Relaxed structures from a DFT study of gaseous ReH; name: rhenium monohydride

They can include metastable forms and fragments. An ion may have rearranged or come apart. Learned potentials proposed many of the starting structures.

The neutral form of ReH (1 H and 1 Re atoms, quintet), relaxed in ωB97X-D3(BJ):
2
pbc="F F F"
Re -0.288 -0.237 -0.729
H 0.288 0.237 0.729

The cation of ReH (1 H and 1 Re atoms, charge +1, sextet), relaxed in ωB97X-D3(BJ):
2
pbc="F F F"
Re -0.242 -0.228 -0.752
H 0.242 0.228 0.752

The anion of ReH (1 H and 1 Re atoms, charge -1, sextet), relaxed in ωB97X-D3(BJ):
2
pbc="F F F"
Re -0.261 -0.246 -0.813
H 0.261 0.246 0.813
